Relaxed structures: amorphous Zr69Ca19B7P5

A learned potential made each cell by melting and quenching, and DFT then relaxed it at 0 K.

A cell of the glass, with its volume free (7 B, 19 Ca, 5 P and 69 Zr atoms), relaxed in r2SCAN:
100
Lattice="13.509 0 0 0 13.509 0 0 0 13.509" pbc="T T T"
Ca 11.67 8.503 0.285
Ca 3.523 11.444 0.385
Zr 3.754 5.7 1.095
Zr 12.836 3.485 1.229
Ca 2.994 2.335 1.431
Ca 0.316 0.124 1.503
P 12.521 6.011 1.508
Zr 6.885 6.107 1.455
Zr 6.078 8.992 1.451
Zr 9.931 5.39 1.565
Ca 6.679 3.008 1.737
Zr 2.302 8.355 2.015
Ca 6.039 13.063 2.038
Ca 10.678 11.484 2.141
Ca 10.134 1.902 2.527
Zr 9.075 8.03 2.792
Zr 1.21 5.571 2.879
Ca 0.501 10.889 3.297
Zr 12.45 7.839 3.444
Zr 4.793 7.194 3.511
Zr 7.399 10.618 3.642
Zr 4.173 10.28 3.674
Zr 11.693 4.695 3.839
Zr 4.632 4.002 4.094
Zr 7.952 4.822 4.209
Ca 2.98 0.32 4.305
Zr 0.692 3.08 4.414
Zr 6.348 1.378 4.863
Zr 1.825 8.459 4.858
Zr 8.753 12.821 4.903
Zr 10.1 9.801 5.029
Zr 7.423 7.999 5.123
Ca 12.14 0.241 5.249
Zr 2.731 5.821 5.538
Zr 10.231 6.695 5.611
Zr 5.688 11.969 5.767
Zr 9.35 2.078 5.879
Zr 13.327 6.203 6.053
Zr 12.978 9.506 6.184
B 8.045 5.855 6.278
Zr 5.64 6.05 6.303
Zr 4.809 9.031 6.385
Zr 2.539 10.959 6.428
B 1.2 3.997 6.484
Zr 6.731 3.477 6.781
Zr 12.249 3.531 6.845
Zr 3.673 3.438 7.016
B 9.543 13.385 7.088
Zr 1.149 1.53 7.201
Zr 8.078 10.629 7.183
P 0.264 12.128 7.225
Zr 4.302 0.606 7.275
Zr 7.279 0.448 7.621
Zr 11.079 11.659 7.606
Zr 9.394 4.541 7.835
Zr 1.893 7.978 8.003
P 3.649 6.051 8.108
B 12.999 7.908 8.113
Zr 10.668 8.697 8.116
Zr 7.913 7.185 8.294
B 3.471 9.833 8.34
Zr 10.621 1.432 8.575
Zr 1.437 4.689 8.665
Zr 5.48 11.108 8.728
P 5.425 2.299 8.94
Zr 12.07 5.847 9.034
Zr 2.5 12.393 9.012
Zr 0.038 10.176 9.073
Zr 5.771 4.953 9.244
Zr 5.04 8.117 9.336
Zr 13.204 13.282 9.565
Zr 2.705 1.938 9.682
Zr 13.191 2.731 9.757
Zr 7.888 2.693 9.853
B 8.245 5.112 10.038
Ca 8.849 12.581 9.966
Zr 7.984 9.382 10.209
Zr 10.466 3.657 10.603
Zr 2.677 9.751 10.663
Zr 3.097 6.28 10.809
Zr 9.774 6.841 10.782
Zr 0.147 7.719 10.782
B 0.967 11.655 10.826
Ca 5.34 0.064 10.995
Ca 11.238 10.651 11.199
Zr 6.526 6.802 11.57
Zr 5.69 9.946 11.722
Zr 1.811 0.111 11.852
Ca 5.039 3.495 12.081
Ca 1.389 3.808 12.249
Ca 11.868 0.912 12.34
Zr 11.962 5.447 12.374
Zr 8.359 4.609 12.485
Ca 8.558 1.247 12.78
Zr 0.659 10.349 12.772
Zr 3.948 8.149 12.962
Zr 8.571 7.801 13.335
P 10.515 3.333 13.405
Ca 8.213 11.14 13.39
Zr 1.092 7.009 13.47

A cell of the glass, with its volume free (7 B, 19 Ca, 5 P and 69 Zr atoms), relaxed in r2SCAN:
100
Lattice="13.4403 0 0 0 13.4403 0 0 0 13.4403" pbc="T T T"
Ca 6.608 6.345 0.056
Zr 2.853 0.203 0.411
Zr 11.169 2.461 0.451
Zr 1.59 8.879 0.507
Zr 8.886 4.317 0.61
Zr 11.716 5.349 0.721
Zr 4.574 2.806 0.784
Zr 8.285 1.644 1.144
Zr 12.398 7.836 1.573
Ca 9.396 12.201 1.65
Ca 7.429 9.262 1.771
Ca 4.206 11.187 1.946
Ca 0.397 11.622 1.974
Zr 1.433 5.599 2.143
Zr 4.529 5.356 2.193
Zr 5.732 0.371 2.283
Ca 0.374 1.944 2.437
Zr 3.673 7.876 2.399
B 3.305 0.474 2.83
Zr 6.762 3.646 3.088
Ca 9.153 6.505 3.061
Zr 9.822 3.341 3.325
Zr 3.518 2.805 3.605
Zr 0.94 8.333 3.712
Zr 12.537 5.928 4.075
Ca 10.641 9.418 4.087
Zr 7.598 1.135 4.31
Zr 5.776 7.275 4.37
P 1.134 3.855 4.621
Zr 2.642 6.006 4.742
Ca 3.425 10.417 4.838
Ca 7.089 11.081 4.828
Ca 10.624 13.31 4.758
Zr 4.691 0.169 4.929
P 4.921 4.641 4.876
Ca 1.622 0.746 5.496
B 3.772 7.925 5.491
Ca 12.183 2.713 5.664
Zr 7.368 5.288 5.709
Ca 13.406 11.063 5.659
Zr 10.509 5.721 6.143
Zr 5.664 2.56 6.482
Zr 8.762 2.932 6.48
Zr 12.31 8.103 6.681
Zr 7.733 0.16 6.908
Zr 2.78 3.621 6.935
Zr 1.869 8.083 7.048
Zr 0.157 5.435 7.113
Zr 4.651 6.114 7.088
Ca 8.29 8.501 7.146
Zr 4.653 9.091 7.453
Zr 10.908 11.069 7.567
Zr 5.274 12.112 7.629
Zr 2.469 11.38 7.869
Zr 10.354 0.659 8.246
Zr 13.325 13.211 8.447
Zr 10.746 3.792 8.482
Zr 3.137 0.887 8.552
Zr 8.016 5.49 8.59
Zr 0.354 2.771 8.683
B 0.285 7.344 8.825
Zr 13.299 9.917 9.001
Zr 5.271 3.813 9.147
Zr 11.284 6.674 9.096
Zr 8.456 11.68 9.124
Zr 2.392 5.773 9.309
Zr 6.297 0.548 9.675
Zr 8.472 2.567 9.69
Zr 6.275 10.063 9.727
B 1.714 12.452 9.784
Zr 5.32 6.868 9.915
P 2.642 3.204 9.99
Zr 10.24 9.271 10.001
Ca 2.661 9.004 10.364
Zr 11.181 12.047 10.46
B 6.99 5.051 10.734
Zr 11.453 1.89 10.847
Zr 3.931 12.223 10.774
Zr 7.893 7.542 10.912
Ca 13.123 4.86 10.956
Zr 1.128 0.947 11.127
B 6.835 11.993 11.064
Zr 9.644 4.963 11.306
Zr 12.952 8.055 11.457
Zr 4.144 1.674 11.582
Zr 0.61 11.402 11.634
Zr 8.936 0.207 11.8
Zr 4.468 4.699 11.751
Zr 6.913 2.861 12.072
Zr 8.473 10.579 12.091
B 9.33 2.61 12.244
Ca 5.159 9.446 12.619
Zr 3.09 6.622 12.896
Zr 10.034 7.715 12.879
P 2.777 11.078 12.965
Zr 6.112 13.163 12.994
Ca 1.514 3.508 13.051
Zr 11.592 10.253 13.106
Zr 11.989 13.287 13.086
P 0.522 6.449 13.297

A cell of the glass, with its volume free (7 B, 19 Ca, 5 P and 69 Zr atoms), relaxed in r2SCAN:
100
Lattice="13.4855 0 0 0 13.4855 0 0 0 13.4855" pbc="T T T"
Zr 2.265 9.667 0.093
Zr 10.652 2.025 0.158
Zr 11.288 12.657 0.441
Zr 8.125 1.091 0.516
Ca 0.402 7.16 0.671
Zr 0.884 12.296 0.72
Zr 5.236 0.864 0.838
Ca 12.382 4.358 0.838
Zr 6.922 11.858 0.784
Zr 6.843 5.534 0.93
Zr 5.428 9.205 1.013
B 6.797 3.136 1.255
Zr 12.211 9.974 1.347
Zr 2.304 1.336 1.776
Ca 9.968 6.857 1.848
Zr 4.447 3.55 1.958
Zr 3.802 11.649 2.004
B 3.269 9.147 2.242
Zr 12.747 1.229 2.332
Ca 4.14 6.637 2.413
Zr 9.059 3.323 2.477
Zr 9.115 10.491 2.613
B 6.593 10.248 2.845
Zr 1.288 10.267 3.002
Zr 9.755 0.165 3.094
B 1.494 12.85 3.104
Zr 1.447 4.199 3.157
P 12.864 5.948 3.246
Zr 7.151 7.875 3.347
Zr 6.549 1.796 3.406
Zr 12.59 11.978 3.685
Zr 6.488 4.702 3.778
Zr 1.611 7.634 3.777
Zr 12.051 8.457 3.829
Zr 6.858 12.424 3.805
Zr 3.892 0.157 4.222
Zr 4.557 9.561 4.209
P 9.483 8.562 4.363
Zr 12.085 3.521 4.521
B 9.084 11.806 4.475
Zr 1.062 1.358 4.796
Zr 3.933 2.932 5.114
Zr 8.768 2.413 5.307
Zr 3.179 5.603 5.428
Ca 9.425 5.977 5.438
Zr 1.891 11.758 5.388
Zr 11.559 0.743 5.518
B 1.295 3.729 5.51
Zr 7.56 10.071 5.539
Zr 10.646 10.589 5.706
Zr 0.259 5.844 5.777
Zr 5.754 7.459 6.008
Zr 0.122 9.407 6.068
Zr 8.801 13.141 6.373
Zr 4.951 11.584 6.456
Zr 5.962 0.846 6.645
Zr 2.861 8.341 6.761
Ca 6.417 4.25 7.013
Zr 2.837 0.569 7.178
Zr 10.546 3.346 7.3
Zr 13.226 2.578 7.448
Zr 13.433 12.651 7.542
Zr 2.448 3.699 7.691
P 1.595 6.244 8.029
Ca 11.863 6.517 8.187
Zr 2.273 10.856 8.201
Zr 5.374 9.446 8.309
Zr 11.016 0.545 8.414
Ca 8.447 8.424 8.429
Zr 7.302 12.158 8.604
Zr 8.059 1.733 8.754
Ca 4.306 6.187 9.143
B 1.758 12.978 9.145
Zr 4.868 2.155 9.229
Ca 11.154 10.558 9.176
Zr 4.296 12.6 9.51
Zr 1.6 1.7 9.836
Ca 8.258 4.825 9.874
Ca 0.922 8.391 9.894
Ca 11.276 2.968 10.594
Ca 0.757 4.88 10.555
Zr 12.791 13.206 10.705
Zr 3.845 9.543 10.766
Zr 6.702 10.747 10.809
P 3.425 3.615 10.852
Zr 1.821 11.848 11.229
Ca 9.502 13.094 11.193
Zr 6.385 0.397 11.431
P 8.319 2.28 11.526
Ca 11.001 7.004 11.668
Ca 6.898 7.6 11.77
Zr 3.337 1.052 12.117
Zr 12.828 10.443 12.183
Zr 5.807 3.346 12.284
Ca 3.694 6.415 12.578
Zr 4.518 11.534 12.625
Ca 9.406 9.927 12.748
Zr 0.157 1.509 12.947
Zr 8.798 4.296 13.125
Zr 2.338 3.648 13.291

A cell of the glass, with its volume free (7 B, 19 Ca, 5 P and 69 Zr atoms), relaxed in r2SCAN:
100
Lattice="13.5385 0 0 0 13.5385 0 0 0 13.5385" pbc="T T T"
Ca 5.688 6.053 0.387
Ca 1.389 6.543 0.485
Zr 1.972 0.625 0.718
B 8.558 1.816 0.729
Ca 7.872 9.183 0.697
Zr 4.695 13.44 0.754
Zr 10.496 0.301 0.889
Zr 2.226 11.249 1.18
Zr 1.236 3.507 1.279
Zr 0.074 9.454 1.682
Ca 9.072 4.434 1.751
Zr 6.354 2.212 1.857
B 3.699 1.95 2.1
Zr 7.91 13.042 2.106
B 9.046 1.685 2.34
Zr 11.849 2.613 2.279
Zr 10.69 11.1 2.364
Zr 3.077 8.086 2.516
Zr 4.061 4.298 2.641
Zr 13.298 13.144 2.624
Ca 5.248 10.542 2.898
Ca 10.845 7.613 2.966
Zr 12.873 5.088 3.191
Zr 3.175 13.356 3.391
Zr 1.69 2.327 3.757
Zr 10.333 0.363 3.954
Zr 2.164 10.477 3.984
Zr 1.897 5.589 4.051
Zr 7.993 2.463 4.42
Zr 0.495 8.142 4.401
Zr 4.929 2.068 4.533
Ca 6.458 5.622 4.505
Ca 8.114 9.323 4.467
P 12.63 1.572 4.563
Zr 12.547 11.031 4.82
Zr 10.745 3.62 5.016
Ca 6.614 12.961 5.224
Zr 3.714 7.999 5.292
Zr 0.685 13.313 5.756
Zr 3.452 4.389 5.952
Zr 3.555 11.824 5.98
Zr 0.225 3.45 6.116
Zr 12.62 6.196 6.175
Ca 9.575 11.809 6.249
Zr 11.452 8.948 6.382
Zr 3.026 1.27 6.482
P 8.569 4.007 6.592
Zr 1.329 9.996 6.801
Zr 11.586 1.026 7.091
Ca 8.505 6.731 7.146
Zr 8.703 1.47 7.257
Zr 6.141 3.396 7.395
Zr 2.186 6.745 7.38
Ca 5.739 9.886 7.407
Zr 12.475 11.593 7.879
Zr 11.033 3.964 7.961
Zr 5.293 0.332 8.149
Zr 4.906 6.226 8.064
P 7.724 12.684 8.33
Zr 0.724 1.524 8.39
Zr 0.105 8.212 8.599
Zr 2.395 12.402 8.554
Zr 3.253 3.559 8.819
Zr 0.301 4.915 8.78
B 3.185 1.113 8.996
Zr 11.188 6.961 9.004
Ca 9.042 9.845 8.958
B 9.927 1.978 9.261
Zr 2.943 9.221 9.298
B 0.77 10.546 9.4
Zr 8.646 4.122 9.495
Zr 10.105 13.175 9.604
Zr 7.475 1.514 9.998
Zr 12.203 2.182 10.3
Zr 11.974 9.856 10.403
Zr 13.435 12.667 10.449
Zr 5.521 4.484 10.519
Zr 2.767 6.236 10.469
P 11.823 4.825 10.575
Ca 6.576 7.691 10.552
Ca 6.276 11.654 10.624
Zr 4.755 1.51 10.98
Zr 1.876 1.548 11.07
B 3.277 3.692 11.157
Zr 13.211 6.958 11.359
Zr 0.947 4.138 11.645
Ca 3.079 12.163 11.625
P 11.417 0.049 11.885
Zr 0.945 9.707 11.885
Zr 9.815 2.217 12.015
Ca 9.59 6.411 11.966
Ca 9.519 11.475 12.409
Zr 7.189 3.406 12.463
Ca 4.11 9.04 12.832
Zr 7.156 0.503 12.86
Zr 13.063 1.627 13.143
Zr 4.017 3.059 13.331
Zr 12.049 4.5 13.309
Zr 11.693 8.906 13.298
Zr 12.878 11.826 13.421

A cell of the glass, with its volume free (7 B, 19 Ca, 5 P and 69 Zr atoms), relaxed in r2SCAN:
100
Lattice="13.3754 0 0 0 13.3754 0 0 0 13.3754" pbc="T T T"
Zr 0.263 5.459 0.072
Zr 3.483 10.038 0.244
Zr 4.409 7.042 0.355
Zr 6.327 9.635 0.749
Zr 9.484 8.848 0.938
Zr 0.056 2.415 1.093
Zr 3.854 1.465 1.244
P 10.699 2.901 1.241
Zr 10.811 5.631 1.239
Zr 1.575 8.045 1.344
Ca 13.326 11.214 1.4
Zr 7.499 6.495 1.546
Zr 8.878 11.998 1.504
Ca 2.897 4.734 2.212
Zr 5.918 12.627 2.232
Zr 8.536 1.624 2.303
P 1.53 0.432 2.364
Zr 12.211 8.168 2.393
Zr 3.029 11.603 2.652
Ca 5.93 3.561 2.895
Zr 4.232 8.834 2.879
Ca 11.523 0.404 2.956
Zr 7.729 9.614 3.231
Zr 9.095 4.487 3.377
Zr 0.381 5.97 3.403
Zr 11.92 3.541 3.602
B 11.345 6.006 3.636
Zr 10.569 10.447 3.679
Zr 9.58 7.572 4.133
Zr 1.278 2.41 4.154
Zr 1.043 9.39 4.197
Zr 3.752 0.536 4.397
Zr 5.539 11.062 4.56
Zr 8.483 12.616 4.626
Ca 6.533 6.862 4.768
Zr 0.629 12.726 4.792
Zr 6.592 1.147 4.901
Ca 3.02 7.068 5.368
Zr 9.682 2.173 5.491
Zr 12.299 7.505 5.574
Zr 10.517 5.19 5.808
Ca 3.885 3.735 5.961
Zr 2.873 11.145 6.036
Zr 8.546 10.206 6.09
Zr 12.223 10.43 6.223
Zr 12.544 1.758 6.355
Ca 0.548 4.701 6.632
Ca 7.348 4.007 6.706
Zr 2.169 0.809 6.759
Zr 5.858 12.312 7.002
Zr 10.76 12.73 7.029
P 5.25 6.007 7.107
Ca 5.388 9.066 7.271
Zr 1.004 8.878 7.459
Zr 8.162 0.747 7.585
B 11.877 5.99 7.623
Ca 9.974 7.92 7.703
Zr 5.003 1.493 7.852
B 10.484 1.56 7.949
Zr 0.583 12.123 8.264
Zr 10.851 3.989 8.357
P 2.808 10.227 8.716
Ca 3.286 6.415 8.923
Ca 7.331 6.419 8.906
Zr 8.168 11.261 8.901
Zr 2.397 2.442 9.102
Zr 12.598 1.493 9.306
Zr 11.422 10.915 9.384
Zr 3.703 12.571 9.491
Ca 12.429 7.797 9.609
Zr 5.245 4.091 9.948
Ca 0.132 4.946 9.922
Zr 9.872 0.012 10.082
Zr 8.742 2.841 10.098
Zr 6.723 0.464 10.235
P 1.496 0.247 10.432
Ca 5.259 9.654 10.734
Zr 9.775 5.636 11.046
Ca 9.101 8.793 11.038
B 7.34 4.482 11.147
Ca 1.073 10.62 11.174
Zr 4.161 1.7 11.468
B 6.732 2.879 11.466
B 4.557 5.965 11.464
Ca 2.12 7.564 11.555
Zr 12.578 13.235 11.749
Zr 0.853 2.444 11.77
Zr 11.37 3.299 11.945
Zr 6.871 6.749 12.017
Zr 7.93 11.652 12.137
Zr 2.921 4.416 12.234
Zr 10.95 10.942 12.562
Zr 4.929 12.524 12.641
Zr 11.828 7.762 12.754
Zr 9.92 0.79 13.1
Zr 5.583 4.237 13.083
B 9.163 6.667 13.15
Zr 1.995 13.159 13.131
Zr 6.862 1.141 13.248
Zr 8.538 3.933 13.205

A cell of the glass, with its volume free (7 B, 19 Ca, 5 P and 69 Zr atoms), relaxed in r2SCAN:
100
Lattice="13.4136 0 0 0 13.4136 0 0 0 13.4136" pbc="T T T"
Ca 13.148 6.623 0.098
Zr 12.971 11.079 0.257
Zr 13.143 2.609 0.677
Zr 4.428 6.565 0.739
Zr 8.364 0.411 0.944
Zr 2.569 11.594 0.945
Ca 8.27 9.37 0.982
Zr 5.367 0.035 1.191
Zr 2.763 1.65 1.271
Zr 1.798 8.555 1.578
Ca 5.197 9.988 1.565
Zr 5.401 3.706 1.688
Ca 8.866 3.561 1.762
Zr 11.323 8.574 1.822
Zr 11.184 1.073 2.25
Ca 2.107 4.93 2.207
Zr 7.008 6.557 2.397
Zr 0.67 13.087 2.403
Zr 10.637 11.538 2.586
Ca 11.854 5.279 2.73
B 13.306 7.634 2.677
Zr 7.627 11.989 3.09
B 6.678 8.684 3.446
Zr 4.365 7.694 3.537
Zr 13.281 10.118 3.494
Zr 0.523 2.271 3.564
Zr 6.543 1.593 3.689
Zr 4.182 12.708 3.682
Zr 8.812 8.985 4.179
Zr 2.622 10.267 4.189
Zr 3.476 2.082 4.386
Zr 1.432 7.402 4.524
Zr 4.921 4.713 4.571
Zr 9.481 0.437 4.723
Zr 12.322 13.31 4.792
Zr 11.549 2.934 4.923
Ca 8.53 4.579 4.961
Zr 6.01 10.501 5.089
B 8.691 11.388 5.222
Ca 11.644 7.311 5.478
Zr 1.245 4.55 5.633
Zr 6.521 7.353 5.58
Zr 11.087 10.635 5.558
B -0.001 11.345 5.566
Zr 1.814 12.921 5.635
B 3.828 11.436 6.011
P 5.846 2.546 6.12
Zr 7.256 13.151 6.186
Zr 4.5 0.202 6.648
Zr 3.905 9.074 6.666
Zr 0.462 2.091 6.783
Zr 0.593 9.411 6.792
P 11.297 1.135 6.865
Zr 3.491 6.206 7.075
B 6.22 9.187 7.089
P 0.758 6.709 7.217
Zr 8.381 9.878 7.173
Zr 3.559 3.225 7.36
Zr 6.258 4.966 7.432
Zr 8.749 6.888 7.517
Zr 9.817 12.493 7.622
Ca 8.835 2.396 7.668
Ca 11.558 4.801 7.796
Zr 12.976 12.287 7.798
Zr 11.164 9.528 8.318
Zr 2.499 11.312 8.27
Zr 2.058 0.791 8.764
Zr 1.349 4.619 8.812
Zr 6.009 7.752 8.844
Ca 5.917 11.397 8.781
Zr 2.344 8.344 9.089
B 0.245 10.196 9.18
Ca 5.938 1.909 9.374
Zr 12.943 7.645 9.461
Ca 11.909 1.411 9.612
Zr 7.865 4.977 9.944
Zr 4.693 5.079 9.906
P 3.181 2.916 10.012
Zr 9.691 7.235 10.173
Zr 8.66 10.234 10.474
Zr 8.685 13.231 10.492
Zr 11.664 11.263 10.636
Zr 0.921 12.251 10.827
Ca 12.122 4.733 11.201
Zr 1.141 2.091 11.535
Ca 3.818 0.188 11.556
Ca 2.379 6.445 11.567
Zr 0.696 9.355 11.587
Ca 3.967 9.945 11.582
Ca 6.808 8.004 11.879
Ca 9.611 2.793 12.044
Zr 11.016 8.754 12.199
Zr 6.821 12.087 12.361
Zr 3.841 3.593 12.557
Zr 11.875 0.348 12.712
Zr 6.543 2.017 12.673
Zr 6.615 5.103 12.778
Zr 9.806 11.662 12.898
P 1.044 0.101 13.221
Zr 9.562 6.397 13.268
